Relaxed point defects in CaSiF6 (R-3)

Each is one defect in a periodic cell, named by the atoms that it adds and removes. Nearby atoms may have rearranged, and its site needn't be the most stable one. Unless it was free, the lattice is the bulk crystal's, which may come from another functional.

One Si vacancy (Ca8F48Si7), relaxed in r2SCAN+rVV10:
63
Lattice="5.0024 8.6645 0 5.0024 -8.6645 0 0 5.7763 -9.2125" pbc="T T T"
Ca 4.843 5.821 -9.198
Ca 2.573 1.53 -9.108
Ca 9.985 5.717 -9.13
F 7.788 3.069 -8.173
F 5.898 -1.169 -8.051
F 3.779 -0.041 -8.078
F 8.043 5.432 -8.054
F 5.78 1.199 -7.94
F 1.162 4.208 -7.891
F 3.13 5.505 -7.765
F 3.792 8.628 -7.758
F 5.889 4.442 -7.742
F 5.709 7.274 -7.718
F 5.943 9.657 -7.71
F 3.24 3.083 -7.616
Si 5.112 -0.058 -7.031
Si 7.392 4.259 -7.017
Si 2.438 4.323 -6.78
Si 5.152 8.51 -6.713
F 8.921 4.022 -6.353
F 4.408 -1.346 -6.208
F 6.447 -0.069 -6
F 4.348 1.044 -6
F 6.751 3.082 -5.966
F 7.056 5.445 -5.871
F 1.63 5.523 -5.898
F 1.723 3.158 -5.793
F 4.283 7.418 -5.765
F 4.528 9.783 -5.798
F 3.745 4.422 -5.72
F 6.509 8.369 -5.746
Ca 4.892 2.797 -4.645
Ca 9.818 2.997 -4.582
Ca 2.972 -1.641 -4.458
Ca 7.398 -1.497 -4.51
F 4.132 -3.618 -3.92
F 5.226 -1.066 -3.696
F 0.982 1.495 -3.363
F 5.96 6.823 -3.363
F 7.988 0.261 -3.261
F 3.093 0.383 -3.313
F 5.69 4.454 -3.338
F 3.754 5.844 -3.312
F 3.044 2.747 -3.247
F 6.012 1.6 -3.122
F 8.156 2.638 -3.12
F 5.56 -3.583 -2.723
Si 2.313 1.502 -2.351
Si 5.149 5.73 -2.379
Si 7.416 1.445 -2.194
F 4.557 -1.477 -2.131
F 6.67 -3.242 -1.654
F 1.678 0.266 -1.392
F 1.526 2.661 -1.394
F 6.552 5.62 -1.427
F 4.574 6.975 -1.392
F 6.664 0.247 -1.273
F 8.819 1.292 -1.272
F 4.401 4.609 -1.335
F 3.641 1.578 -1.246
F 6.856 2.636 -1.122
F 3.962 -2.008 -0.656
Ca 2.666 4.015 -0.029
